Relaxed structures: amorphous Ca0.5La0.5O1.07N0.12 on 4H-SiC

The learned potential PET-MAD made the insulator by melting and quenching. DFT then relaxed each cell, the stacks only partly.

A periodic stack with two interfaces, and hydrogen caps where the channel is cut (C120Ca22H24La22N6O58Si120), relaxed in r2SCAN:
372
Lattice="9.2284 5.328 0 -9.2284 5.328 0 0 0 49.4423" pbc="T T T"
Si 1.536 2.644 -0.004
Si -6.101 5.351 0.052
C 4.59 4.442 0.547
C -3.079 7.102 0.524
Si 1.516 7.969 0.476
C 0 1.748 0.609
C -3.112 1.808 0.573
C 3.086 1.792 0.626
C -1.54 4.437 0.63
C 1.504 4.422 0.644
C 7.665 4.469 0.554
C -0.045 7.113 0.629
C -7.665 4.434 0.671
C -4.617 4.434 0.673
C 3.06 7.077 0.672
Si -3.08 1.783 2.478
Si -0.006 1.771 2.497
Si 3.088 1.786 2.502
Si -4.604 4.44 2.524
Si -1.538 4.434 2.501
Si 1.532 4.426 2.51
Si 4.613 4.432 2.461
Si 7.674 4.45 2.464
Si -3.082 7.108 2.456
Si -7.685 4.447 2.576
Si -0.02 7.1 2.556
Si 3.086 7.093 2.573
C -1.538 0.888 3.142
C 1.538 0.888 3.142
C -6.152 3.552 3.142
C -3.076 3.552 3.142
C 0 3.552 3.142
C 3.076 3.552 3.142
C 6.152 3.552 3.142
C -4.614 6.216 3.142
C -1.538 6.216 3.142
C 1.538 6.216 3.142
C 4.614 6.216 3.142
C 0 8.88 3.142
Si -1.538 0.888 5.036
Si 1.538 0.888 5.036
Si -6.152 3.552 5.036
Si -3.076 3.552 5.036
Si 0 3.552 5.036
Si 3.076 3.552 5.036
Si 6.152 3.552 5.036
Si -4.614 6.216 5.036
Si -1.538 6.216 5.036
Si 1.538 6.216 5.036
Si 4.614 6.216 5.036
Si 0 8.88 5.036
C -3.076 1.776 5.666
C 0 1.776 5.666
C 3.076 1.776 5.666
C -7.69 4.44 5.666
C -4.614 4.44 5.666
C -1.538 4.44 5.666
C 1.538 4.44 5.666
C 4.614 4.44 5.666
C 7.69 4.44 5.666
C -3.076 7.104 5.666
C 0 7.104 5.666
C 3.076 7.104 5.666
Si -3.076 1.776 7.554
Si 0 1.776 7.554
Si 3.076 1.776 7.554
Si -7.69 4.44 7.554
Si -4.614 4.44 7.554
Si -1.538 4.44 7.554
Si 1.538 4.44 7.554
Si 4.614 4.44 7.554
Si 7.69 4.44 7.554
Si -3.076 7.104 7.554
Si 0 7.104 7.554
Si 3.076 7.104 7.554
C 0 0 8.178
C -4.614 2.664 8.178
C -1.538 2.664 8.178
C 1.538 2.664 8.178
C 4.614 2.664 8.178
C -6.152 5.328 8.178
C -3.076 5.328 8.178
C 0 5.328 8.178
C 3.076 5.328 8.178
C 6.152 5.328 8.178
C -1.538 7.992 8.178
C 1.538 7.992 8.178
Si 0 0 10.071
Si -4.614 2.664 10.071
Si -1.538 2.664 10.071
Si 1.538 2.664 10.071
Si 4.614 2.664 10.071
Si -6.152 5.328 10.071
Si -3.076 5.328 10.071
Si 0 5.328 10.071
Si 3.076 5.328 10.071
Si 6.152 5.328 10.071
Si -1.538 7.992 10.071
Si 1.538 7.992 10.071
C -3.076 1.776 10.702
C 0 1.776 10.702
C 3.076 1.776 10.702
C -7.69 4.44 10.702
C -4.614 4.44 10.702
C -1.538 4.44 10.702
C 1.538 4.44 10.702
C 4.614 4.44 10.702
C 7.69 4.44 10.702
C -3.076 7.104 10.702
C 0 7.104 10.702
C 3.076 7.104 10.702
H -3.076 1.776 11.772
H 0 1.776 11.772
H 3.076 1.776 11.772
H -7.69 4.44 11.772
H -4.614 4.44 11.772
H -1.538 4.44 11.772
H 1.538 4.44 11.772
H 4.614 4.44 11.772
H 7.69 4.44 11.772
H -3.076 7.104 11.772
H 0 7.104 11.772
H 3.076 7.104 11.772
H -3.076 1.776 15.632
H 0 1.776 15.632
H 3.076 1.776 15.632
H -7.69 4.44 15.632
H -4.614 4.44 15.632
H -1.538 4.44 15.632
H 1.538 4.44 15.632
H 4.614 4.44 15.632
H 7.69 4.44 15.632
H -3.076 7.104 15.632
H 0 7.104 15.632
H 3.076 7.104 15.632
C -3.076 1.776 16.702
C 0 1.776 16.702
C 3.076 1.776 16.702
C -7.69 4.44 16.702
C -4.614 4.44 16.702
C -1.538 4.44 16.702
C 1.538 4.44 16.702
C 4.614 4.44 16.702
C 7.69 4.44 16.702
C -3.076 7.104 16.702
C 0 7.104 16.702
C 3.076 7.104 16.702
Si 0 0 17.333
Si -4.614 2.664 17.333
Si -1.538 2.664 17.333
Si 1.538 2.664 17.333
Si 4.614 2.664 17.333
Si -6.152 5.328 17.333
Si -3.076 5.328 17.333
Si 0 5.328 17.333
Si 3.076 5.328 17.333
Si 6.152 5.328 17.333
Si -1.538 7.992 17.333
Si 1.538 7.992 17.333
C 0 0 19.227
C -4.614 2.664 19.227
C -1.538 2.664 19.227
C 1.538 2.664 19.227
C 4.614 2.664 19.227
C -6.152 5.328 19.227
C -3.076 5.328 19.227
C 0 5.328 19.227
C 3.076 5.328 19.227
C 6.152 5.328 19.227
C -1.538 7.992 19.227
C 1.538 7.992 19.227
Si -3.076 1.776 19.85
Si 0 1.776 19.85
Si 3.076 1.776 19.85
Si -7.69 4.44 19.85
Si -4.614 4.44 19.85
Si -1.538 4.44 19.85
Si 1.538 4.44 19.85
Si 4.614 4.44 19.85
Si 7.69 4.44 19.85
Si -3.076 7.104 19.85
Si 0 7.104 19.85
Si 3.076 7.104 19.85
C -3.076 1.776 21.738
C 0 1.776 21.738
C 3.076 1.776 21.738
C -7.69 4.44 21.738
C -4.614 4.44 21.738
C -1.538 4.44 21.738
C 1.538 4.44 21.738
C 4.614 4.44 21.738
C 7.69 4.44 21.738
C -3.076 7.104 21.738
C 0 7.104 21.738
C 3.076 7.104 21.738
Si -1.538 0.888 22.369
Si 1.538 0.888 22.369
Si -6.152 3.552 22.369
Si -3.076 3.552 22.369
Si 0 3.552 22.369
Si 3.076 3.552 22.369
Si 6.152 3.552 22.369
Si -4.614 6.216 22.369
Si -1.538 6.216 22.369
Si 1.538 6.216 22.369
Si 4.614 6.216 22.369
Si 0 8.88 22.369
C -1.538 0.888 24.262
C 1.538 0.888 24.262
C -6.152 3.552 24.262
C -3.076 3.552 24.262
C 0 3.552 24.262
C 3.076 3.552 24.262
C 6.152 3.552 24.262
C -4.614 6.216 24.262
C -1.538 6.216 24.262
C 1.538 6.216 24.262
C 4.614 6.216 24.262
C 0 8.88 24.262
Si -3.088 1.786 24.811
Si 0.022 1.787 24.825
Si -1.533 9.75 24.811
Si -4.618 4.438 24.908
Si -1.54 4.417 24.926
Si 1.542 4.444 24.924
Si 4.637 4.449 24.918
Si -6.142 7.105 24.94
Si -3.074 7.101 24.916
Si -0.001 7.092 24.906
Si 3.071 7.109 24.916
Si 1.518 9.775 24.926
C -3.104 1.805 26.641
C -1.507 9.707 26.633
C 0.088 1.816 26.652
C -4.63 4.428 26.799
C 1.565 4.452 26.834
C -3.052 7.097 26.809
C -0.01 7.063 26.788
C 3.071 7.128 26.826
C -1.549 4.359 26.878
C 4.7 4.483 26.877
C -6.117 7.113 26.884
C 1.47 9.789 26.886
Si 6.375 5.429 27.248
Si -0.165 0.113 27.309
Si -1.51 2.452 27.297
Si -4.579 2.65 27.403
Si -1.507 7.997 27.404
Si 1.543 2.679 27.45
Si -6.166 5.295 27.471
Si -3.097 5.313 27.457
Si -0.021 5.293 27.485
Si 3.114 5.352 27.456
Si -4.539 8.02 27.505
Si 1.478 7.972 27.459
N -1.481 0.901 28.493
O -4.348 2.51 29.047
O -1.465 8.245 29.007
O 1.364 2.606 29.088
O -6.189 5.161 29.108
O -3.173 5.346 29.067
O -0.09 5.262 29.11
O 3.204 5.377 29.092
O 1.385 7.917 29.098
O 4.766 2.78 29.151
Ca -6.128 7.068 30.199
La 5.501 5.363 30.277
Ca -2.738 7.077 30.392
Ca -2.818 3.7 30.486
La 3.102 8.543 30.502
Ca -0.138 1.747 30.649
La 1.528 5.338 30.671
Ca -0.135 8.812 30.772
O -2.24 1.693 31.518
O -2.298 9.14 31.666
O -2.14 5.324 31.875
N 4.11 5.576 32.03
O 1.406 7.423 32.033
O -4.678 3.713 32.145
N -8.281 5.534 32.132
O 0.901 3.579 32.209
O -5.246 7.248 32.267
Ca 5.054 3.726 33.078
Ca -4.113 5.565 33.138
Ca 7.93 5.364 33.164
Ca 5.306 7.261 33.23
La 2.048 1.888 33.537
La -1.023 4.304 33.585
Ca 2.121 8.989 33.738
Ca 2.457 5.735 33.866
O -1.751 2.078 34.392
O -2.529 5.661 34.658
O 6.603 4.138 34.758
O 3.599 7.422 34.804
O 3.266 3.789 34.904
O -5.951 5.506 35
O 0.453 5.473 35.141
Ca -1.217 7.557 35.213
O 0.556 9.289 35.422
La 5.063 3.732 36.433
Ca -3.731 5.27 36.416
La -1.598 1.542 36.523
La -7.411 5.186 36.761
O 0.735 1.965 36.855
O -2.714 7.284 36.937
Ca 4.219 7.307 36.878
La 1.244 4.517 37.044
O -2.991 3.227 37.255
O 5.896 5.648 37.585
O 2.906 5.841 37.944
O -5.436 4.748 38.201
Ca -1.537 7.179 38.742
O 4.403 3.175 38.78
O 0.089 5.602 38.779
Ca -3.676 3.656 39.328
O 0.112 8.528 39.562
La 5.101 5.173 39.741
La -5.059 6.576 39.759
La 1.931 6.97 39.841
O -2.934 5.723 40.032
O 4.37 7.316 40.259
Ca -0.685 5.322 40.921
La -0.258 9.399 41.606
N 6.53 4.843 41.675
N 1.708 5.436 41.702
O -5.619 7.143 41.913
O 0.361 0.89 42.279
O -0.816 3.67 42.319
O 1.924 8.359 42.322
O -1.218 7.11 42.544
La 1.578 3.002 42.584
Ca 3.979 7.037 42.57
La -1.859 1.675 42.88
La -3.449 8.161 43.056
O -3.931 3.344 43.249
La -5.883 4.974 43.373
Ca -2.409 5.02 43.431
La 1.1 6.548 43.625
O -4.144 6.251 44.36
O 3.153 6.47 44.584
O 2.087 3.306 44.771
O 6.142 3.714 45.034
O -1.692 1.704 45.072
O -6.951 4.854 45.201
O -1.622 4.879 45.379
La 4.153 4.833 46.197
La -3.229 3.155 46.356
La 0.19 3.79 46.356
La 7.774 4.967 46.357
Ca -6.321 6.832 46.39
Ca -2.784 6.799 46.43
Ca 2.157 8.961 47.02
O 4.558 2.638 47.642
N 5.995 5.522 47.569
O -1.465 8.102 47.7
O 1.555 2.619 47.81
O -1.459 2.69 47.788
O -3.159 5.096 47.793
O -0.019 5.443 47.828
O 2.825 5.417 47.829
O 4.243 8.06 47.813
O 0.302 10.417 47.825
O -6.107 5.307 47.894
Si 4.599 2.665 49.302
Si 6.093 5.387 49.276
Si -1.553 8.037 49.326
Si -1.531 2.665 49.431
Si -3.09 5.28 49.406
Si -0.013 5.327 49.43
Si 3.005 5.305 49.431
Si 4.546 8.02 49.428
Si 0.03 10.625 49.422

A periodic stack with two interfaces, and hydrogen caps where the channel is cut (C120Ca22H24La22N6O58Si120), relaxed in r2SCAN:
372
Lattice="9.2284 5.328 0 -9.2284 5.328 0 0 0 50.7949" pbc="T T T"
Si -6.185 5.271 0.038
Si 1.518 7.943 0.025
Si 4.608 7.969 0.015
Si 3.085 5.33 0.465
C -3.067 1.777 0.593
C 0.003 1.752 0.556
C -4.623 4.413 0.636
C -1.55 4.422 0.581
C 1.519 4.43 0.581
C 4.619 4.42 0.645
C 7.66 4.426 0.593
C -6.149 7.072 0.624
C -3.108 7.091 0.62
C -0.044 7.105 0.621
C 3.07 7.104 0.704
C 1.514 9.722 0.651
Si -3.061 1.782 2.482
Si -0.001 1.766 2.461
Si -4.609 4.437 2.508
Si -1.545 4.435 2.479
Si 1.525 4.432 2.543
Si 7.689 4.44 2.483
Si -6.152 7.09 2.499
Si -3.082 7.098 2.496
Si -0.019 7.109 2.501
Si 1.527 9.762 2.513
Si 4.627 4.431 2.562
Si 3.077 7.115 2.584
C -1.538 0.888 3.142
C 1.538 0.888 3.142
C -6.152 3.552 3.142
C -3.076 3.552 3.142
C 0 3.552 3.142
C 3.076 3.552 3.142
C 6.152 3.552 3.142
C -4.614 6.216 3.142
C -1.538 6.216 3.142
C 1.538 6.216 3.142
C 4.614 6.216 3.142
C 0 8.88 3.142
Si -1.538 0.888 5.036
Si 1.538 0.888 5.036
Si -6.152 3.552 5.036
Si -3.076 3.552 5.036
Si 0 3.552 5.036
Si 3.076 3.552 5.036
Si 6.152 3.552 5.036
Si -4.614 6.216 5.036
Si -1.538 6.216 5.036
Si 1.538 6.216 5.036
Si 4.614 6.216 5.036
Si 0 8.88 5.036
C -3.076 1.776 5.666
C 0 1.776 5.666
C 3.076 1.776 5.666
C -7.69 4.44 5.666
C -4.614 4.44 5.666
C -1.538 4.44 5.666
C 1.538 4.44 5.666
C 4.614 4.44 5.666
C 7.69 4.44 5.666
C -3.076 7.104 5.666
C 0 7.104 5.666
C 3.076 7.104 5.666
Si -3.076 1.776 7.554
Si 0 1.776 7.554
Si 3.076 1.776 7.554
Si -7.69 4.44 7.554
Si -4.614 4.44 7.554
Si -1.538 4.44 7.554
Si 1.538 4.44 7.554
Si 4.614 4.44 7.554
Si 7.69 4.44 7.554
Si -3.076 7.104 7.554
Si 0 7.104 7.554
Si 3.076 7.104 7.554
C 0 0 8.178
C -4.614 2.664 8.178
C -1.538 2.664 8.178
C 1.538 2.664 8.178
C 4.614 2.664 8.178
C -6.152 5.328 8.178
C -3.076 5.328 8.178
C 0 5.328 8.178
C 3.076 5.328 8.178
C 6.152 5.328 8.178
C -1.538 7.992 8.178
C 1.538 7.992 8.178
Si 0 0 10.071
Si -4.614 2.664 10.071
Si -1.538 2.664 10.071
Si 1.538 2.664 10.071
Si 4.614 2.664 10.071
Si -6.152 5.328 10.071
Si -3.076 5.328 10.071
Si 0 5.328 10.071
Si 3.076 5.328 10.071
Si 6.152 5.328 10.071
Si -1.538 7.992 10.071
Si 1.538 7.992 10.071
C -3.076 1.776 10.702
C 0 1.776 10.702
C 3.076 1.776 10.702
C -7.69 4.44 10.702
C -4.614 4.44 10.702
C -1.538 4.44 10.702
C 1.538 4.44 10.702
C 4.614 4.44 10.702
C 7.69 4.44 10.702
C -3.076 7.104 10.702
C 0 7.104 10.702
C 3.076 7.104 10.702
H -3.076 1.776 11.772
H 0 1.776 11.772
H 3.076 1.776 11.772
H -7.69 4.44 11.772
H -4.614 4.44 11.772
H -1.538 4.44 11.772
H 1.538 4.44 11.772
H 4.614 4.44 11.772
H 7.69 4.44 11.772
H -3.076 7.104 11.772
H 0 7.104 11.772
H 3.076 7.104 11.772
H -3.076 1.776 15.632
H 0 1.776 15.632
H 3.076 1.776 15.632
H -7.69 4.44 15.632
H -4.614 4.44 15.632
H -1.538 4.44 15.632
H 1.538 4.44 15.632
H 4.614 4.44 15.632
H 7.69 4.44 15.632
H -3.076 7.104 15.632
H 0 7.104 15.632
H 3.076 7.104 15.632
C -3.076 1.776 16.702
C 0 1.776 16.702
C 3.076 1.776 16.702
C -7.69 4.44 16.702
C -4.614 4.44 16.702
C -1.538 4.44 16.702
C 1.538 4.44 16.702
C 4.614 4.44 16.702
C 7.69 4.44 16.702
C -3.076 7.104 16.702
C 0 7.104 16.702
C 3.076 7.104 16.702
Si 0 0 17.333
Si -4.614 2.664 17.333
Si -1.538 2.664 17.333
Si 1.538 2.664 17.333
Si 4.614 2.664 17.333
Si -6.152 5.328 17.333
Si -3.076 5.328 17.333
Si 0 5.328 17.333
Si 3.076 5.328 17.333
Si 6.152 5.328 17.333
Si -1.538 7.992 17.333
Si 1.538 7.992 17.333
C 0 0 19.227
C -4.614 2.664 19.227
C -1.538 2.664 19.227
C 1.538 2.664 19.227
C 4.614 2.664 19.227
C -6.152 5.328 19.227
C -3.076 5.328 19.227
C 0 5.328 19.227
C 3.076 5.328 19.227
C 6.152 5.328 19.227
C -1.538 7.992 19.227
C 1.538 7.992 19.227
Si -3.076 1.776 19.85
Si 0 1.776 19.85
Si 3.076 1.776 19.85
Si -7.69 4.44 19.85
Si -4.614 4.44 19.85
Si -1.538 4.44 19.85
Si 1.538 4.44 19.85
Si 4.614 4.44 19.85
Si 7.69 4.44 19.85
Si -3.076 7.104 19.85
Si 0 7.104 19.85
Si 3.076 7.104 19.85
C -3.076 1.776 21.738
C 0 1.776 21.738
C 3.076 1.776 21.738
C -7.69 4.44 21.738
C -4.614 4.44 21.738
C -1.538 4.44 21.738
C 1.538 4.44 21.738
C 4.614 4.44 21.738
C 7.69 4.44 21.738
C -3.076 7.104 21.738
C 0 7.104 21.738
C 3.076 7.104 21.738
Si -1.538 0.888 22.369
Si 1.538 0.888 22.369
Si -6.152 3.552 22.369
Si -3.076 3.552 22.369
Si 0 3.552 22.369
Si 3.076 3.552 22.369
Si 6.152 3.552 22.369
Si -4.614 6.216 22.369
Si -1.538 6.216 22.369
Si 1.538 6.216 22.369
Si 4.614 6.216 22.369
Si 0 8.88 22.369
C -1.538 0.888 24.262
C 1.538 0.888 24.262
C -6.152 3.552 24.262
C -3.076 3.552 24.262
C 0 3.552 24.262
C 3.076 3.552 24.262
C 6.152 3.552 24.262
C -4.614 6.216 24.262
C -1.538 6.216 24.262
C 1.538 6.216 24.262
C 4.614 6.216 24.262
C 0 8.88 24.262
Si 3.066 1.77 24.845
Si -3.066 7.096 24.839
Si 0.002 1.789 24.893
Si -7.68 4.436 24.894
Si -4.613 4.429 24.907
Si -1.536 4.438 24.895
Si 1.531 4.445 24.894
Si 7.699 4.448 24.901
Si 4.619 4.452 24.866
Si 0.004 7.106 24.897
Si 3.066 7.114 24.933
Si 6.157 7.099 24.94
C 0.026 1.817 26.764
C 3.074 1.778 26.758
C -4.603 4.439 26.796
C -7.658 4.463 26.762
C -1.526 4.457 26.757
C 1.544 4.456 26.766
C 4.631 4.459 26.828
C -3.062 7.1 26.75
C -0.005 7.109 26.765
C -1.507 9.78 26.787
C 3.061 7.133 26.853
C 6.162 7.091 26.858
Si -4.606 7.986 26.997
Si 0.052 0.044 27.335
Si -1.511 2.699 27.427
Si 1.558 2.707 27.426
Si -6.126 5.332 27.43
Si -3.058 5.309 27.397
Si 0.008 5.341 27.426
Si 3.043 5.345 27.417
Si -1.52 7.999 27.374
Si -4.602 2.676 27.491
Si 1.47 8.044 27.479
Si 6.218 5.304 27.562
O 0.152 0.12 28.959
O -1.445 2.78 29.033
O 0.03 5.321 29.041
O 3.083 5.279 29.044
O -3.038 5.395 29.014
O -1.621 7.954 28.998
O -4.604 2.734 29.14
O 1.7 2.723 29.052
O -6.078 5.49 29.052
O 1.274 8.154 29.082
N 6.253 5.096 29.275
La 4.471 4.049 30.337
Ca -1.487 6.245 30.337
Ca 2.814 7.177 30.257
Ca 1.609 1.03 30.402
Ca -2.829 1.827 30.398
Ca 0.093 3.581 30.408
La -0.96 9.626 30.402
La -4.514 4.811 30.718
O -0.697 1.152 31.388
O 4.35 5.826 31.633
O 3.099 8.828 31.773
N -3.441 6.82 32.031
O -3.066 3.485 32.095
O -0.309 5.145 32.142
O 1.874 2.478 32.292
Ca 4.678 7.478 33.098
La 1.67 4.724 33.512
La -2.239 5.421 33.492
Ca -5.354 7.261 33.456
La -0.282 1.629 33.566
Ca 2.105 9.218 33.612
O -0.068 9.956 33.835
O -5.465 5.194 34.415
O 2.395 7.026 34.412
Ca 6.975 4.227 34.456
O 3.754 3.916 34.591
O 6.349 6.483 34.631
N 0.486 3.469 35.123
O -1.332 6.782 35.153
Ca 4.073 5.979 35.625
Ca 0.414 8.147 35.785
Ca -0.348 5.159 36.529
O -1.587 9.315 36.495
Ca 2.883 3.2 36.553
La -2.472 2.434 36.686
La -5.298 4.819 36.663
O -2.568 4.714 36.925
O 4.527 7.829 36.873
O -4.782 7.039 37.149
O 1.709 9.577 37.201
La -2.487 7.309 37.425
O 3.465 5.071 37.55
O 0.198 6.971 37.694
Ca 2.6 7.079 38.335
La -0.382 10.091 38.334
O -1.978 1.251 38.587
Ca 5.216 5.283 39.092
O -2.287 8.831 39.226
O 3.99 6.825 40.033
O 0.025 10.603 40.656
La -1.82 2.051 41.01
La -1.552 9.046 41.521
O 0.112 2.884 41.858
La 1.519 1.175 42.051
N 6.447 5.476 42.094
Ca 4.419 6.944 42.158
O -3.099 3.117 42.611
O -5.905 5.735 43.424
O -0.678 8.731 43.601
O 3.377 7.94 43.918
O 0.375 0.971 43.978
O 2.211 3.993 44.196
La -0.06 3.564 44.303
La -4.023 4.335 44.313
La 7.256 5.569 44.603
La 1.548 9.371 44.663
Ca 3.273 2.127 44.873
O -1.697 5.181 44.974
Ca 2.944 6.041 45.091
Ca -1.724 7.421 45.096
O -1.541 2.166 45.904
O -3.902 7.396 45.909
O 5.013 5.518 46.035
O 1.583 7.663 46.249
O -1.324 9.393 46.284
O -6.88 5.61 46.355
O 0.677 3.947 46.67
O -4.136 3.982 46.657
La -1.567 4.579 47.506
La 0.375 1.509 47.574
Ca 6.025 3.748 47.603
La 5.877 7.107 47.575
La -4.876 6.208 47.736
Ca 2.986 8.765 47.78
Ca -0.001 8.509 47.925
La 2.041 4.731 48.24
N -1.496 2.651 48.898
N 1.719 2.719 49.023
O 4.596 2.78 49.133
O -3.144 5.349 49.141
O 5.981 5.334 49.144
O 0.016 5.385 49.134
O -1.707 7.955 49.099
O 0.031 10.462 49.123
O -6.24 5.172 49.22
O 1.626 7.748 49.221
O 4.426 7.854 49.206
Si -1.523 2.65 50.611
Si 1.568 2.599 50.706
Si -1.605 7.976 50.724
Si -3.102 5.316 50.774
Si 6.144 5.343 50.758
Si -0.057 5.356 50.78
Si -4.635 7.973 50.763
Si -0.008 10.603 50.751
